Relaxed structures: I-42m Cu2CdSiTe4(110) on Cmc21 Al4CO4(010)

2 cells of Cu2CdSiTe4(110) on 2 of Al4CO4(010), with [1-10] along [001]; the film is strained by +4.8% and −2.8% in the plane and −0.1% along its normal. The learned potential PET-MAD placed the film on the substrate, for up to three pairs of terminations. DFT then relaxed up to 6 Å on each side of the interface, with the rest of the substrate held and the rest of the film rigid, and the same atoms of each slab alone.

The interface (80 Al, 20 C, 12 Cd, 24 Cu, 80 O, 12 Si and 48 Te atoms), relaxed in r2SCAN+rVV10:
276
Lattice="0 9.0732 0 -11.4638 0 0 0 0 61.44" pbc="T T F"
O -8.602 0.694 6.959
O -2.87 0.694 6.959
C -5.736 2.744 7.473
C -0.004 2.744 7.473
Al -9.935 1.727 7.738
Al -7.269 1.728 7.737
Al -4.203 1.727 7.738
Al -1.537 1.728 7.737
Al -8.6 8.577 8.413
Al -2.869 8.577 8.413
O -8.602 2.646 8.568
O -2.87 2.646 8.568
O -10.104 0.247 8.84
O -7.097 0.248 8.839
O -4.372 0.247 8.84
O -1.365 0.248 8.839
Al -5.731 4.031 8.78
Al 0.001 4.031 8.78
O -8.599 7.087 9.39
O -2.867 7.087 9.39
O -10.089 4.737 9.68
O -7.107 4.735 9.682
O -4.357 4.737 9.68
O -1.375 4.735 9.682
Al -5.735 9.025 9.848
Al -0.003 9.025 9.848
Al -8.599 3.7 9.957
Al -2.867 3.7 9.957
Al -9.915 6.362 10.464
Al -7.284 6.361 10.464
Al -4.183 6.362 10.464
Al -1.552 6.361 10.464
O -5.733 1.394 10.899
O -0.001 1.394 10.899
C -5.735 7.387 10.864
C -0.003 7.387 10.864
O -8.6 5.92 11.672
O -2.868 5.92 11.672
C -8.599 2.945 11.752
C -2.867 2.945 11.752
Al -10.144 1.898 12.044
Al -7.053 1.9 12.044
Al -4.412 1.898 12.044
Al -1.321 1.9 12.044
Al -5.732 8.337 12.564
Al 0 8.337 12.564
O -10.002 0.299 12.868
O -7.193 0.299 12.868
O -4.27 0.299 12.868
O -1.462 0.299 12.868
O -5.732 2.708 12.931
O 0 2.708 12.931
Al -8.598 4.527 12.909
Al -2.866 4.527 12.909
O -5.732 7.245 13.925
O 0 7.245 13.925
Al -8.598 9.064 13.947
Al -2.866 9.064 13.947
O -10.002 4.835 13.988
O -7.193 4.835 13.988
O -4.27 4.835 13.988
O -1.462 4.835 13.988
Al -5.732 3.8 14.292
Al 0 3.8 14.292
Al -10.153 6.432 14.829
Al -7.043 6.432 14.829
Al -4.421 6.432 14.829
Al -1.311 6.432 14.829
O -8.598 1.405 15.077
O -2.866 1.405 15.077
C -8.598 7.48 15.085
C -2.866 7.48 15.085
C -5.732 2.943 16.022
C 0 2.943 16.022
O -5.732 5.942 16.029
O 0 5.942 16.029
Al -9.909 1.895 16.277
Al -7.287 1.895 16.277
Al -4.177 1.895 16.277
Al -1.555 1.895 16.277
Al -8.598 8.337 16.814
Al -2.866 8.337 16.814
O -10.059 0.299 17.118
O -7.136 0.299 17.118
O -4.327 0.299 17.118
O -1.404 0.299 17.118
O -8.598 2.708 17.181
O -2.866 2.708 17.181
Al -5.732 4.527 17.159
Al 0 4.527 17.159
O -10.059 4.835 18.238
O -7.136 4.835 18.238
O -4.327 4.835 18.238
O -1.404 4.835 18.238
O -8.598 7.245 18.175
O -2.866 7.245 18.175
Al -5.732 9.064 18.197
Al 0 9.064 18.197
Al -8.598 3.8 18.542
Al -2.866 3.8 18.542
Al -9.909 6.432 19.079
Al -7.287 6.432 19.079
Al -4.177 6.432 19.079
Al -1.555 6.432 19.079
O -5.732 1.405 19.327
O 0 1.405 19.327
C -5.732 7.48 19.335
C 0 7.48 19.335
C -8.598 2.943 20.272
C -2.866 2.943 20.272
O -8.598 5.942 20.279
O -2.866 5.942 20.279
Al -10.153 1.895 20.527
Al -7.043 1.895 20.527
Al -4.421 1.895 20.527
Al -1.311 1.895 20.527
Al -5.732 8.337 21.064
Al 0 8.337 21.064
O -10.002 0.299 21.368
O -7.193 0.299 21.368
O -4.27 0.299 21.368
O -1.462 0.299 21.368
O -5.732 2.708 21.431
O 0 2.708 21.431
Al -8.598 4.527 21.409
Al -2.866 4.527 21.409
O -5.732 7.245 22.425
O 0 7.245 22.425
Al -8.598 9.064 22.447
Al -2.866 9.064 22.447
O -10.002 4.835 22.488
O -7.193 4.835 22.488
O -4.27 4.835 22.488
O -1.462 4.835 22.488
Al -11.462 3.806 22.792
Al -5.727 3.802 22.804
Al -10.141 6.432 23.318
Al -7.032 6.422 23.338
Al -4.417 6.428 23.322
Al -1.305 6.426 23.337
O -8.562 1.428 23.529
O -2.873 1.439 23.555
C -8.588 7.475 23.583
C -2.865 7.477 23.559
C -11.442 2.955 24.533
O -11.428 5.933 24.535
O -5.709 5.926 24.534
C -5.707 2.976 24.558
Al -9.876 1.914 24.712
Al -7.25 1.899 24.742
Al -1.544 1.908 24.737
Al -4.162 1.914 24.788
Al -8.552 8.299 25.324
Al -2.876 8.305 25.297
O -10.014 0.309 25.544
O -1.38 0.271 25.475
O -7.089 0.282 25.551
O -4.314 0.315 25.618
O -8.578 2.772 25.574
O -2.832 2.687 25.708
Al -11.378 4.534 25.698
Al -5.682 4.56 25.74
Al -11.448 8.782 26.381
O -2.825 7.167 26.592
Al -5.712 8.803 26.563
O -1.33 4.81 26.749
O -8.54 7.206 26.687
O -7.104 4.879 26.827
O -4.256 4.733 26.851
O -9.963 4.786 26.852
Al -8.481 3.771 26.992
Al -2.751 3.792 27.054
Al -9.854 6.443 27.62
Al -4.102 6.415 27.639
Al -1.519 6.427 27.582
Al -7.191 6.508 27.667
C -11.417 7.438 27.663
C -5.63 7.455 27.807
Te -7.671 1.865 28.552
O -2.758 5.974 28.77
Cu -0.277 8.955 28.848
Te -1.595 2.096 28.895
O -8.54 6.231 28.98
Cu -6.617 2.961 30.512
Te -10.707 4.456 30.601
Si -9.03 6.348 30.602
Te -4.68 9.04 30.592
Cd -3.076 6.735 30.822
Si -3.101 1.898 30.924
Te -4.42 4.049 30.857
Cd -9.175 2.077 30.963
Te -10.38 8.542 30.954
Te -7.308 6.349 32.522
Cu -6.056 4.048 32.838
Cu -5.9 8.568 32.801
Te -1.471 1.814 32.85
Cu -0.232 4.064 32.907
Cu -0.369 8.576 33.02
Te -7.264 1.773 33.102
Te -1.535 6.322 33.124
Si -8.879 1.844 35.08
Cd -3.165 1.842 35.077
Te -10.391 3.912 35.081
Te -4.657 4.31 35.076
Cd -8.897 6.379 35.077
Si -3.147 6.381 35.08
Te -4.659 8.449 35.081
Te -10.389 8.847 35.076
Te -7.289 1.86 37.063
Te -1.557 6.396 37.063
Cu -6.029 4.127 37.239
Cu -0.304 4.123 37.24
Cu -6.036 8.659 37.24
Cu -0.297 8.663 37.239
Te -1.563 1.858 37.416
Te -7.295 6.395 37.416
Cd -8.897 1.842 39.399
Si -3.147 1.844 39.402
Te -4.659 3.912 39.403
Te -10.389 4.31 39.398
Si -8.879 6.381 39.402
Cd -3.165 6.379 39.399
Te -10.391 8.449 39.403
Te -4.657 8.847 39.398
Te -1.557 1.86 41.386
Te -7.289 6.396 41.386
Cu -6.036 4.123 41.563
Cu -0.297 4.127 41.561
Cu -6.029 8.663 41.561
Cu -0.304 8.659 41.563
Te -7.295 1.858 41.738
Te -1.563 6.395 41.738
Si -8.879 1.844 43.724
Cd -3.165 1.842 43.721
Te -10.391 3.912 43.725
Te -4.657 4.31 43.721
Cd -8.897 6.379 43.721
Si -3.147 6.381 43.724
Te -4.659 8.449 43.725
Te -10.389 8.847 43.721
Te -7.289 1.86 45.708
Te -1.557 6.396 45.708
Cu -6.029 4.127 45.883
Cu -0.304 4.123 45.885
Cu -6.036 8.659 45.885
Cu -0.297 8.663 45.883
Te -1.563 1.858 46.06
Te -7.295 6.395 46.06
Cd -8.897 1.842 48.044
Si -3.147 1.844 48.047
Te -4.659 3.912 48.047
Te -10.389 4.31 48.043
Si -8.879 6.381 48.047
Cd -3.165 6.379 48.044
Te -10.391 8.449 48.047
Te -4.657 8.847 48.043
Te -1.536 1.824 50.01
Te -7.268 6.361 50.01
Cu -0.407 4.144 50.136
Cu -6.139 8.68 50.136
Cu -5.863 4.061 50.347
Cu -0.131 8.598 50.347
Te -7.334 1.882 50.413
Te -1.602 6.419 50.413
Cd -3.654 2.12 51.832
Cd -9.385 6.657 51.832
Te -10.336 3.971 52.202
Te -4.604 8.507 52.202
Si -8.839 1.839 52.499
Si -3.107 6.375 52.499
Te -4.846 4.488 52.672
Te -10.578 9.025 52.672
Cu -6.15 0.444 53.775
Cu -0.418 4.98 53.775
Te -7.617 2.164 54.609
Te -1.885 6.7 54.609

The strained slab of I-42m Cu2CdSiTe4(110) alone (12 Cd, 24 Cu, 12 Si and 48 Te atoms), relaxed in r2SCAN+rVV10:
96
Lattice="0 9.0732 0 -11.4638 0 0 0 0 40.32" pbc="T T F"
Te -1.611 1.977 7.106
Te -7.344 6.513 7.106
Cu -0.131 0.266 7.92
Cu -5.864 4.803 7.92
Te -10.291 4.331 9.095
Te -4.559 8.869 9.095
Si -2.816 1.682 9.224
Si -8.549 6.218 9.224
Te -4.337 3.796 9.497
Te -10.068 8.332 9.496
Cd -9.126 1.943 9.88
Cd -3.395 6.481 9.882
Te -1.327 1.726 11.319
Te -7.059 6.263 11.319
Cu -11.365 3.921 11.395
Cu -5.632 8.457 11.395
Cu -5.846 3.995 11.565
Cu -0.114 8.532 11.565
Te -7.011 1.687 11.709
Te -1.279 6.224 11.709
Si -8.622 1.699 13.682
Cd -2.908 1.697 13.679
Te -10.134 3.766 13.682
Te -4.4 4.165 13.678
Cd -8.64 6.233 13.679
Si -2.89 6.235 13.682
Te -4.402 8.303 13.682
Te -10.132 8.701 13.678
Te -7.032 1.714 15.665
Te -1.3 6.251 15.665
Cu -5.772 3.981 15.84
Cu -0.047 3.977 15.842
Cu -5.779 8.514 15.842
Cu -0.04 8.517 15.84
Te -1.306 1.712 16.017
Te -7.038 6.249 16.017
Cd -8.64 1.697 18.001
Si -2.89 1.699 18.004
Te -4.402 3.766 18.004
Te -10.132 4.165 18
Si -8.622 6.235 18.004
Cd -2.908 6.233 18.001
Te -10.134 8.303 18.004
Te -4.4 8.701 18
Te -1.3 1.714 19.987
Te -7.032 6.251 19.987
Cu -5.779 3.977 20.164
Cu -0.04 3.981 20.163
Cu -5.772 8.517 20.163
Cu -0.047 8.514 20.164
Te -7.038 1.712 20.34
Te -1.306 6.249 20.34
Si -8.622 1.699 22.326
Cd -2.908 1.697 22.323
Te -10.134 3.766 22.326
Te -4.4 4.165 22.322
Cd -8.64 6.233 22.323
Si -2.89 6.235 22.326
Te -4.402 8.303 22.326
Te -10.132 8.701 22.322
Te -7.032 1.714 24.309
Te -1.3 6.251 24.309
Cu -5.772 3.981 24.485
Cu -0.047 3.977 24.486
Cu -5.779 8.514 24.486
Cu -0.04 8.517 24.485
Te -1.306 1.712 24.662
Te -7.038 6.249 24.662
Cd -8.64 1.697 26.645
Si -2.89 1.699 26.648
Te -4.402 3.766 26.648
Te -10.132 4.165 26.644
Si -8.622 6.235 26.648
Cd -2.908 6.233 26.645
Te -10.134 8.303 26.648
Te -4.4 8.701 26.644
Te -1.279 1.679 28.612
Te -7.011 6.215 28.612
Cu -0.15 3.998 28.737
Cu -5.882 8.535 28.737
Cu -5.606 3.916 28.948
Cu -11.338 8.452 28.948
Te -7.077 1.737 29.014
Te -1.345 6.273 29.014
Cd -3.396 1.974 30.434
Cd -9.128 6.511 30.434
Te -10.079 3.825 30.803
Te -4.347 8.362 30.803
Si -8.582 1.693 31.1
Si -2.85 6.23 31.1
Te -4.588 4.343 31.273
Te -10.32 8.879 31.273
Cu -5.893 0.298 32.377
Cu -0.161 4.835 32.377
Te -7.359 2.018 33.21
Te -1.627 6.555 33.21
